Relaxed structures from a DFT study of interstitial Al in CuAl (C2/m)

They can include metastable forms and reference structures, such as a clean host or a free molecule. Learned potentials proposed many of the starting structures, and made any amorphous part.

A periodic cell (50 Al and 50 Cu atoms), relaxed in r2SCAN:
100
Lattice="2.0673 10.164 5.6228 -2.0673 10.164 -5.6228 -11.975 0 -0.0005" pbc="T T T"
Al -6.607 10.164 -5.6
Cu -10.252 8.131 -4.341
Cu -5.91 8.131 -4.274
Cu -11.898 10.164 -4.274
Cu -4.265 10.164 -4.341
Cu -10.252 12.197 -4.341
Cu -5.91 12.197 -4.274
Al -2.011 6.098 -3.028
Al -7.998 8.131 -3.028
Al -2.011 10.164 -3.028
Al -7.998 12.197 -3.028
Al -2.011 14.23 -3.028
Al -10.015 6.098 -2.812
Al -4.027 8.131 -2.812
Al -10.015 10.164 -2.812
Al -4.027 12.197 -2.812
Al -10.015 14.23 -2.812
Al -6.044 6.098 -2.595
Al -12.032 8.131 -2.596
Al -6.044 10.164 -2.595
Al -12.032 12.197 -2.596
Al -6.044 14.23 -2.595
Cu -9.778 4.066 -1.283
Cu -2.145 4.066 -1.349
Cu -8.132 6.098 -1.349
Cu -3.79 6.098 -1.282
Cu -9.778 8.131 -1.283
Cu -2.145 8.131 -1.349
Cu -8.132 10.164 -1.349
Cu -3.79 10.164 -1.282
Cu -9.778 12.197 -1.283
Cu -2.145 12.197 -1.349
Cu -8.132 14.23 -1.349
Cu -3.79 14.23 -1.282
Cu -9.778 16.262 -1.283
Cu -2.145 16.262 -1.349
Cu 0 0 0
Al -10.528 2.033 0.022
Cu -5.987 2.033 0
Al -1.448 2.033 -0.023
Al -7.435 4.066 -0.023
Al -4.54 4.066 0.022
Cu 0 4.066 0
Al -10.528 6.098 0.022
Cu -5.987 6.098 0
Al -1.448 6.098 -0.023
Al -7.435 8.131 -0.023
Al -4.54 8.131 0.022
Cu 0 8.131 0
Al -10.527 10.164 0.022
Cu -5.987 10.164 0
Al -1.448 10.164 -0.023
Al -7.435 12.197 -0.023
Al -4.54 12.197 0.022
Cu 0 12.197 0
Al -10.528 14.23 0.022
Cu -5.987 14.23 0
Al -1.448 14.23 -0.023
Al -7.435 16.262 -0.023
Al -4.54 16.262 0.022
Cu 0 16.262 0
Al -10.528 18.295 0.022
Cu -5.987 18.295 0
Al -1.448 18.295 -0.023
Cu -9.83 4.066 1.349
Cu -2.197 4.066 1.282
Cu -8.185 6.098 1.282
Cu -3.843 6.098 1.349
Cu -9.83 8.131 1.349
Cu -2.197 8.131 1.282
Cu -8.185 10.164 1.282
Cu -3.843 10.164 1.349
Cu -9.83 12.197 1.349
Cu -2.198 12.197 1.282
Cu -8.185 14.23 1.282
Cu -3.843 14.23 1.349
Cu -9.83 16.262 1.349
Cu -2.197 16.262 1.282
Al -5.931 6.098 2.595
Al 0.056 8.131 2.595
Al -5.931 10.164 2.595
Al 0.057 12.197 2.595
Al -5.931 14.23 2.595
Al -1.96 6.098 2.811
Al -7.948 8.131 2.811
Al -1.96 10.164 2.811
Al -7.948 12.197 2.811
Al -1.96 14.23 2.811
Al -9.964 6.098 3.027
Al -3.977 8.131 3.027
Al -9.964 10.164 3.027
Al -3.977 12.197 3.028
Al -9.964 14.23 3.027
Cu -6.065 8.131 4.274
Cu -1.723 8.131 4.34
Cu -7.71 10.164 4.34
Cu -0.078 10.164 4.274
Cu -6.065 12.197 4.274
Cu -1.723 12.197 4.341
Al -5.368 10.164 5.6

A periodic cell (51 Al and 50 Cu atoms), relaxed in r2SCAN:
101
Lattice="2.0673 10.164 5.6228 -2.0673 10.164 -5.6228 -11.975 0 -0.0005" pbc="T T T"
Cu -10.211 8.124 -4.325
Cu -5.957 8.15 -4.257
Cu -11.92 10.161 -4.263
Cu -4.205 10.161 -4.308
Cu -10.266 12.23 -4.308
Cu -5.918 12.201 -4.252
Cu -7.942 10.112 -4.031
Al -2.01 6.1 -3.026
Al -2 10.158 -3.013
Al -8.009 12.34 -2.978
Al -2.014 14.246 -3.032
Al -10.027 6.094 -2.788
Al -7.976 7.989 -2.842
Al -4.023 8.127 -2.819
Al -4.008 12.202 -2.823
Al -10.051 14.245 -2.782
Al -10.087 10.163 -2.749
Al -6.033 6.065 -2.588
Al -12.031 8.12 -2.595
Al -12.047 12.207 -2.592
Al -6.027 14.235 -2.59
Al -5.961 10.194 -2.519
Cu -2.143 4.071 -1.353
Cu -2.142 8.126 -1.354
Cu -8.133 10.161 -1.354
Cu -2.152 16.267 -1.356
Cu -9.779 4.061 -1.273
Cu -8.133 6.05 -1.309
Cu -3.795 6.095 -1.293
Cu -3.765 10.162 -1.27
Cu -9.795 12.206 -1.268
Cu -2.145 12.203 -1.343
Cu -8.135 14.239 -1.342
Cu -3.789 14.214 -1.299
Cu -9.776 16.273 -1.28
Cu -9.808 8.122 -1.235
Al -10.518 2.027 0.024
Cu -5.981 1.964 -0.004
Al -1.463 2.024 -0.035
Al -7.411 4.042 0.017
Al -4.543 4.047 0.017
Cu -0.004 4.057 -0.006
Al -10.541 6.09 0.04
Cu -5.985 6.08 0.009
Al -1.444 6.094 -0.033
Al -7.436 8.124 0.001
Al -4.548 8.123 -0.011
Cu -0.002 8.126 0.003
Al -10.523 10.165 0.043
Cu -5.993 10.164 0.002
Al -1.428 10.166 -0.046
Al -7.438 12.194 -0.024
Al -4.546 12.199 0.012
Cu -0.001 12.2 0
Al -10.54 14.239 0.034
Cu -5.986 14.232 0.007
Al -1.446 14.236 -0.03
Al -7.487 16.209 0.013
Al -4.471 16.204 0.028
Cu -0.002 16.278 -0.006
Al -10.511 18.301 0.029
Al -1.466 18.305 -0.035
Al -5.977 18.352 -0.034
Cu -2.179 8.13 1.247
Cu -2.191 4.066 1.274
Cu -8.181 6.09 1.292
Cu -3.841 6.083 1.328
Cu -8.169 10.161 1.304
Cu -3.842 10.169 1.32
Cu -9.822 12.201 1.337
Cu -2.192 12.2 1.277
Cu -8.189 14.217 1.295
Cu -2.185 16.268 1.284
Cu -9.845 4.073 1.354
Cu -9.824 8.125 1.352
Cu -3.841 14.212 1.358
Cu -9.837 16.262 1.358
Al -5.923 6.076 2.599
Al 0.062 8.119 2.58
Al -5.922 10.19 2.588
Al 0.076 12.204 2.572
Al -5.932 14.228 2.596
Al -1.966 6.096 2.797
Al -7.945 8.116 2.812
Al -1.941 10.16 2.76
Al -7.961 12.209 2.811
Al -1.941 14.244 2.787
Al -4.004 8.139 2.871
Al -9.971 6.108 3.024
Al -9.965 10.157 2.989
Al -3.97 12.19 3.016
Al -9.968 14.234 3.027
Cu -0.034 10.16 4.215
Cu -6.061 12.239 4.244
Cu -6.016 8.123 4.257
Cu -1.767 8.112 4.294
Cu -7.767 10.159 4.273
Cu -1.715 12.248 4.269
Al -5.63 10.237 5.549
Al -2.161 10.235 5.498
Cu -9.903 10.162 5.615

A periodic cell (51 Al and 50 Cu atoms), relaxed in r2SCAN:
101
Lattice="2.0673 10.164 5.6228 -2.0673 10.164 -5.6228 -11.975 0 -0.0005" pbc="T T T"
Al -6.604 10.165 -5.606
Cu -10.22 8.14 -4.369
Cu -10.251 12.199 -4.361
Cu -5.884 8.135 -4.295
Cu -11.9 10.207 -4.303
Cu -4.258 10.165 -4.34
Cu -5.912 12.187 -4.274
Al -2.077 6.082 -3.084
Al -7.962 8.149 -3.095
Al -9.887 6.046 -2.951
Al -2.033 10.207 -3.044
Al -7.996 12.201 -3.026
Al -2.017 14.247 -3.02
Al -9.997 10.193 -2.852
Al -4.016 8.134 -2.812
Al -4.038 12.195 -2.8
Al -10 14.215 -2.811
Al -12.083 8.292 -2.735
Al -6.047 6.097 -2.605
Al -6.038 10.174 -2.597
Al -12.031 12.203 -2.588
Al -6.055 14.225 -2.588
Cu -11.996 6.125 -1.637
Cu -2.135 4.086 -1.359
Cu -2.123 8.113 -1.355
Cu -8.14 10.111 -1.356
Cu -2.149 12.197 -1.35
Cu -8.133 14.216 -1.36
Cu -9.779 4.103 -1.262
Cu -8.13 6.141 -1.346
Cu -3.818 6.1 -1.296
Cu -3.792 10.164 -1.285
Cu -9.771 12.178 -1.268
Cu -3.789 14.233 -1.281
Cu -9.777 16.259 -1.29
Cu -2.146 16.265 -1.334
Al -9.788 8.079 -1.205
Al -7.417 12.18 -0.053
Al -7.431 16.261 -0.08
Al -10.545 2.05 -0.025
Cu -5.985 2.038 0.004
Al -1.458 2.038 -0.028
Al -7.44 4.071 -0.031
Al -4.526 4.065 0.024
Cu -0.024 4.077 0.001
Cu -5.98 6.083 -0.007
Cu -11.973 8.113 -0.001
Al -7.324 8.129 0.044
Al -4.503 8.127 0.023
Cu -5.973 10.171 -0.005
Al -1.463 10.165 -0.028
Al -4.532 12.201 0.02
Cu -0.016 12.218 -0.007
Al -10.526 14.232 0.019
Cu -5.981 14.227 -0.007
Al -1.45 14.234 -0.018
Cu -11.967 16.267 0.011
Al -4.549 16.265 0.036
Al -10.521 18.302 0.006
Cu -5.977 18.3 -0.034
Al -1.438 18.303 -0.025
Al -1.627 6.096 0.141
Al -10.593 10.22 0.081
Al -10.516 6.023 0.306
Cu -8.171 14.205 1.229
Cu -2.208 4.036 1.32
Cu -8.169 6.1 1.301
Cu -2.197 8.16 1.321
Cu -8.194 10.159 1.262
Cu -3.837 10.172 1.348
Cu -9.828 12.188 1.348
Cu -2.198 12.203 1.287
Cu -3.844 14.233 1.35
Cu -2.213 16.266 1.268
Cu -9.827 4.003 1.39
Cu -3.867 6.097 1.38
Cu -9.841 8.152 1.37
Cu -9.824 16.27 1.361
Al -5.94 6.102 2.599
Al 0.055 8.116 2.619
Al -5.932 10.157 2.586
Al 0.039 12.186 2.588
Al -5.921 14.199 2.604
Al -7.951 8.141 2.822
Al -1.963 10.169 2.82
Al -7.914 12.194 2.785
Al -1.963 14.228 2.816
Al -1.991 6.102 2.861
Al -3.987 8.141 3.026
Al -9.96 10.172 3.038
Al -3.971 12.185 3.028
Al -9.953 14.074 2.973
Al -9.946 6.089 3.083
Cu -6.069 8.138 4.267
Cu -1.719 8.134 4.338
Cu -7.706 10.176 4.335
Cu -0.078 10.171 4.273
Cu -6.054 12.201 4.263
Cu -1.73 12.195 4.341
Cu -9.91 10.174 5.609
Al -5.353 10.171 5.568

A periodic cell (51 Al and 50 Cu atoms), relaxed in r2SCAN:
101
Lattice="2.0673 10.164 5.6228 -2.0673 10.164 -5.6228 -11.975 0 -0.0005" pbc="T T T"
Cu -10.292 8.13 -4.38
Cu -4.288 10.142 -4.363
Al -5.907 8.129 -4.31
Cu -11.9 10.166 -4.274
Cu -10.258 12.201 -4.349
Cu -5.917 12.225 -4.298
Al -1.993 6.07 -3.019
Al -8.176 8.132 -3.045
Al -1.993 10.19 -3.018
Al -8.034 12.22 -3.048
Al -1.999 14.235 -3.031
Al -3.981 12.209 -2.855
Al -10.04 6.088 -2.794
Al -3.864 8.13 -2.839
Al -10.041 10.173 -2.794
Al -10.019 14.225 -2.799
Al -6.027 5.835 -2.57
Al -12.034 8.13 -2.599
Al -6.027 10.424 -2.571
Al -12.019 12.213 -2.593
Al -6.045 14.227 -2.601
Cu -6.104 8.129 -1.716
Cu -2.127 4.061 -1.357
Cu -8.129 6.129 -1.357
Cu -8.129 10.133 -1.357
Cu -2.127 12.2 -1.357
Cu -8.132 14.222 -1.355
Cu -9.781 4.067 -1.27
Cu -3.774 6.093 -1.285
Cu -2.103 8.13 -1.313
Cu -3.774 10.168 -1.285
Cu -9.781 12.195 -1.27
Cu -3.781 14.196 -1.303
Cu -9.77 16.259 -1.274
Cu -2.151 16.258 -1.344
Cu -9.833 8.131 -1.249
Al -4.585 16.181 -0.083
Al -1.373 18.294 -0.084
Cu -11.971 0.013 0.005
Al -10.526 2.036 0.023
Al -1.437 2.036 -0.034
Cu -6.004 2.075 -0.014
Cu -11.97 4.069 0.004
Al -7.445 4.09 -0.035
Al -4.561 4.091 -0.019
Al -10.523 6.098 0.045
Al -1.444 6.095 -0.018
Cu -5.994 6.154 0.011
Cu -0.001 8.131 0.02
Cu -5.994 10.107 0.011
Al -10.523 10.163 0.046
Al -1.444 10.166 -0.018
Cu -11.97 12.192 0.004
Al -7.445 12.171 -0.034
Al -4.561 12.169 -0.019
Al -10.526 14.225 0.023
Cu -6.004 14.185 -0.014
Al -1.437 14.224 -0.034
Cu -11.971 16.247 0.004
Al -7.432 16.25 -0.011
Al -10.532 18.294 0.035
Cu -5.956 18.294 0.04
Al -4.407 8.13 0.103
Al -7.6 8.131 0.158
Cu -2.203 4.064 1.265
Cu -8.191 6.072 1.324
Cu -2.164 8.13 1.329
Cu -8.191 10.189 1.324
Cu -2.203 12.197 1.265
Cu -8.191 14.225 1.274
Cu -3.85 14.199 1.325
Cu -9.832 16.258 1.348
Cu -2.221 16.282 1.26
Cu -9.826 4.063 1.353
Cu -3.846 6.079 1.363
Cu -9.85 8.13 1.389
Cu -3.846 10.182 1.363
Cu -9.826 12.198 1.353
Al -5.932 6.113 2.605
Al 0.06 8.13 2.608
Al -5.932 10.147 2.605
Al 0.068 12.19 2.592
Al -5.967 14.205 2.575
Al -1.938 6.08 2.788
Al -1.938 10.18 2.788
Al -7.952 12.2 2.824
Al -1.913 14.215 2.768
Al -7.974 8.13 2.87
Al -9.97 6.092 3.047
Al -3.973 8.13 3.041
Al -9.97 10.169 3.048
Al -3.978 12.198 3.022
Al -9.951 14.212 3.03
Cu -6.053 8.13 4.285
Cu -1.726 8.13 4.318
Cu -7.702 10.166 4.349
Cu -0.084 10.167 4.279
Cu -6.065 12.203 4.268
Cu -1.714 12.228 4.32
Al -2.518 10.243 5.541
Al -5.365 10.175 5.612

A periodic cell (51 Al and 50 Cu atoms), relaxed in r2SCAN:
101
Lattice="2.0673 10.164 5.6228 -2.0673 10.164 -5.6228 -11.975 0 -0.0005" pbc="T T T"
Cu -10.233 8.13 -4.371
Cu -4.243 10.171 -4.352
Cu -5.96 8.13 -4.25
Cu -11.893 10.163 -4.271
Cu -10.256 12.221 -4.323
Cu -5.911 12.258 -4.282
Al -1.996 6.093 -3.024
Al -8.097 8.13 -2.971
Al -1.996 10.168 -3.024
Al -8.021 12.213 -3.037
Al -2.005 14.236 -3.03
Al -3.94 8.13 -2.89
Al -10.016 6.101 -2.801
Al -10.016 10.16 -2.801
Al -3.991 12.206 -2.844
Al -10.033 14.223 -2.791
Al -6.05 5.919 -2.653
Al -6.05 10.342 -2.653
Al -12.024 8.131 -2.6
Al -12.031 12.197 -2.591
Al -6.043 14.229 -2.598
Cu -6.067 8.131 -1.635
Cu -2.133 4.062 -1.354
Cu -2.123 8.13 -1.359
Cu -2.133 12.199 -1.354
Cu -8.135 14.196 -1.362
Cu -2.153 16.26 -1.35
Cu -9.786 4.068 -1.276
Cu -8.127 6.114 -1.339
Cu -3.794 6.098 -1.312
Cu -8.126 10.147 -1.339
Cu -3.794 10.163 -1.312
Cu -9.786 12.193 -1.275
Cu -3.784 14.2 -1.3
Cu -9.782 16.264 -1.286
Cu -9.834 8.13 -1.242
Al -7.507 0.085 -0.019
Al -4.46 0.082 0.022
Al -10.527 2.033 0.027
Al -1.435 2.039 -0.038
Cu -5.99 2.051 -0.011
Al -7.433 4.085 -0.021
Al -4.557 4.09 -0.02
Cu 0.002 4.076 0.004
Al -10.524 6.1 0.044
Cu -5.991 6.146 0.003
Al -1.456 6.1 -0.034
Cu -0.005 8.13 0.009
Cu -5.991 10.115 0.003
Al -10.524 10.161 0.044
Al -1.456 10.161 -0.034
Al -7.433 12.176 -0.021
Al -4.557 12.171 -0.02
Cu 0.002 12.185 0.004
Al -10.527 14.228 0.027
Cu -5.99 14.21 -0.011
Al -1.435 14.222 -0.038
Al -7.507 16.176 -0.019
Al -4.46 16.179 0.022
Cu -11.971 16.26 -0.004
Al -10.537 18.294 0.044
Al -5.982 18.294 -0.02
Al -1.46 18.294 -0.043
Al -4.362 8.13 0.083
Al -7.618 8.13 0.163
Cu -2.196 4.071 1.272
Cu -8.187 6.071 1.334
Cu -3.842 6.072 1.348
Cu -2.135 8.13 1.299
Cu -8.187 10.189 1.334
Cu -3.842 10.189 1.348
Cu -2.196 12.19 1.272
Cu -8.188 14.204 1.299
Cu -3.844 14.168 1.341
Cu -2.176 16.254 1.271
Cu -9.831 4.062 1.35
Cu -9.859 8.13 1.394
Cu -9.831 12.199 1.35
Cu -9.826 16.262 1.351
Al -5.93 6.086 2.6
Al 0.053 8.13 2.621
Al -5.93 10.175 2.6
Al 0.062 12.189 2.592
Al -5.954 14.212 2.586
Al -1.964 6.091 2.812
Al -1.964 10.17 2.812
Al -7.966 12.202 2.832
Al -1.924 14.219 2.779
Al -7.977 8.13 2.871
Al -4.002 8.13 2.893
Al -9.98 6.093 3.039
Al -9.98 10.168 3.039
Al -3.975 12.196 3.025
Al -9.963 14.227 3.032
Cu -6.019 8.13 4.275
Cu -1.774 8.13 4.322
Cu -7.714 10.161 4.337
Cu -0.086 10.165 4.273
Cu -6.068 12.229 4.261
Cu -1.716 12.225 4.323
Cu -9.904 10.165 5.619

A periodic cell (51 Al and 50 Cu atoms), relaxed in r2SCAN:
101
Lattice="2.0673 10.164 5.6228 -2.0673 10.164 -5.6228 -11.975 0 -0.0005" pbc="T T T"
Al -6.602 10.165 -5.608
Cu -2.069 10.165 -5.617
Cu -10.283 8.131 -4.389
Cu -4.25 10.171 -4.351
Cu -10.249 12.199 -4.36
Cu -5.89 8.131 -4.288
Cu -11.899 10.167 -4.266
Cu -5.916 12.225 -4.291
Al -8.077 8.13 -3.233
Al -2.011 6.081 -3.026
Al -2.011 10.18 -3.026
Al -8.018 12.224 -3.041
Al -2.014 14.229 -3.022
Al -10.002 6.07 -2.837
Al -3.979 8.13 -2.843
Al -10.002 10.192 -2.836
Al -4.003 12.212 -2.832
Al -10.013 14.216 -2.802
Al -6.039 5.924 -2.653
Al -6.038 10.336 -2.654
Al -12.055 8.131 -2.641
Al -12.023 12.2 -2.59
Al -6.051 14.242 -2.603
Cu -6.199 8.13 -1.662
Cu -2.136 4.057 -1.353
Cu -8.124 6.176 -1.354
Cu -8.123 10.086 -1.355
Cu -2.136 12.204 -1.353
Cu -8.132 14.221 -1.36
Cu -9.775 4.079 -1.261
Cu -3.775 6.086 -1.291
Cu -2.125 8.13 -1.347
Cu -3.775 10.175 -1.292
Cu -9.775 12.183 -1.26
Cu -3.794 14.229 -1.287
Cu -9.776 16.253 -1.265
Cu -2.154 16.262 -1.344
Al -9.727 8.131 -1.161
Cu -5.975 18.294 -0.067
Al -10.53 2.027 0.02
Cu -5.991 2.038 -0.017
Al -1.452 2.028 -0.031
Cu -0.013 4.036 0.007
Al -7.433 4.077 -0.045
Al -4.55 4.073 -0.01
Cu -5.981 6.114 -0.016
Al -1.459 6.094 -0.024
Cu -11.948 8.13 -0.024
Cu -5.981 10.148 -0.017
Al -1.459 10.167 -0.024
Al -7.433 12.184 -0.044
Al -4.55 12.188 -0.01
Cu -0.014 12.226 0.007
Al -10.53 14.235 0.021
Cu -5.991 14.224 -0.017
Al -1.452 14.234 -0.03
Al -7.425 16.258 -0.044
Al -4.534 16.26 0.016
Cu -0.002 16.261 0.007
Al -1.457 18.295 -0.027
Al -10.588 6.021 0.132
Al -4.403 8.13 0.077
Al -10.589 10.241 0.133
Al -10.552 18.295 0.057
Al -7.384 8.13 0.376
Cu -2.206 4.067 1.277
Cu -8.218 6.055 1.307
Cu -2.156 8.131 1.31
Cu -8.218 10.205 1.306
Cu -2.206 12.194 1.277
Cu -8.182 14.226 1.264
Cu -3.849 14.2 1.331
Cu -2.182 16.254 1.273
Cu -9.831 4.028 1.372
Cu -3.847 6.084 1.358
Cu -9.849 8.131 1.378
Cu -3.847 10.177 1.358
Cu -9.831 12.234 1.372
Cu -9.832 16.259 1.357
Al -5.955 6.132 2.582
Al 0.064 8.131 2.625
Al -5.955 10.129 2.582
Al 0.053 12.196 2.601
Al -5.951 14.201 2.582
Al -1.958 6.094 2.809
Al -1.958 10.168 2.809
Al -7.946 12.209 2.82
Al -1.936 14.213 2.791
Al -8.04 8.131 2.935
Al -3.98 8.131 3.011
Al -3.984 12.183 3.019
Al -9.956 14.226 3.033
Al -9.973 6.067 3.062
Al -9.974 10.194 3.061
Cu -6.067 8.131 4.27
Cu -1.724 8.131 4.315
Cu -0.087 10.164 4.279
Cu -6.065 12.204 4.262
Cu -1.727 12.196 4.336
Cu -7.708 10.172 4.358
Al -5.358 10.168 5.579

A periodic cell (51 Al and 50 Cu atoms), relaxed in r2SCAN:
101
Lattice="2.0673 10.164 5.6228 -2.0673 10.164 -5.6228 -11.975 0 -0.0005" pbc="T T T"
Al -6.596 10.171 -5.595
Cu -2.068 10.171 -5.615
Cu -10.315 8.131 -4.405
Cu -4.251 10.179 -4.354
Cu -10.252 12.2 -4.352
Cu -11.896 10.172 -4.279
Cu -5.907 12.27 -4.316
Cu -5.918 8.131 -4.202
Al -8.168 8.131 -3.198
Al -8.037 12.248 -3.06
Al -1.981 6.059 -3.014
Al -3.832 8.131 -2.957
Al -1.981 10.202 -3.014
Al -2.003 14.239 -3.024
Al -3.972 12.23 -2.857
Al -10.028 6.089 -2.804
Al -10.028 10.172 -2.804
Al -10.024 14.22 -2.79
Al -6.04 5.791 -2.674
Al -6.04 10.471 -2.674
Al -12.028 8.131 -2.604
Al -12.017 12.214 -2.592
Al -6.042 14.23 -2.598
Al -6.097 8.131 -1.639
Cu -2.129 4.068 -1.353
Cu -8.086 6.166 -1.391
Cu -8.086 10.095 -1.392
Cu -2.129 12.193 -1.353
Cu -8.13 14.221 -1.351
Cu -9.77 4.076 -1.267
Cu -3.812 6.118 -1.327
Cu -9.809 8.131 -1.292
Cu -2.111 8.131 -1.34
Cu -3.812 10.143 -1.327
Cu -9.77 12.185 -1.267
Cu -3.785 14.218 -1.284
Cu -2.154 16.25 -1.333
Cu -9.774 16.256 -1.264
Al -1.457 18.295 -0.071
Al -10.528 2.04 0.024
Al -1.43 2.046 -0.039
Cu -5.989 2.057 -0.02
Cu -11.966 4.08 0.005
Al -7.436 4.092 -0.033
Al -4.562 4.101 -0.038
Al -10.507 6.108 0.035
Al -1.458 6.105 -0.021
Cu -5.992 6.19 0
Cu 0.005 8.131 0.011
Cu -5.992 10.071 0
Al -10.507 10.153 0.034
Al -1.458 10.156 -0.021
Cu -11.966 12.181 0.005
Al -7.436 12.169 -0.033
Al -4.562 12.16 -0.038
Al -10.528 14.221 0.024
Cu -5.989 14.204 -0.02
Al -1.43 14.215 -0.039
Al -7.419 16.252 -0.021
Al -4.529 16.254 0.027
Cu -0.001 16.254 0.008
Al -10.561 18.295 0.048
Cu -5.972 18.295 -0.033
Al -7.712 8.131 0.247
Al -4.276 8.131 0.165
Cu -2.197 4.08 1.263
Cu -8.191 6.052 1.343
Cu -8.191 10.209 1.343
Cu -2.197 12.181 1.263
Cu -8.184 14.226 1.271
Cu -3.84 14.156 1.306
Cu -2.184 16.246 1.268
Cu -9.829 16.253 1.344
Cu -9.826 4.062 1.354
Cu -3.847 6.066 1.373
Cu -9.882 8.131 1.417
Cu -2.119 8.13 1.364
Cu -3.847 10.195 1.373
Cu -9.826 12.199 1.354
Al -5.939 6.114 2.61
Al 0.057 8.131 2.641
Al -5.939 10.147 2.61
Al 0.064 12.186 2.599
Al -5.97 14.177 2.562
Al -1.95 6.08 2.818
Al -1.95 10.182 2.818
Al -7.957 12.205 2.833
Al -1.905 14.195 2.765
Al -8.007 8.131 2.907
Al -3.975 8.131 3.039
Al -3.975 12.195 3.025
Al -9.949 14.211 3.031
Al -9.98 6.083 3.056
Al -9.98 10.178 3.056
Cu -6.061 8.131 4.276
Cu -1.732 8.13 4.328
Cu -0.087 10.175 4.29
Cu -6.063 12.204 4.272
Cu -1.718 12.207 4.339
Cu -7.707 10.169 4.358
Al -5.352 10.173 5.602
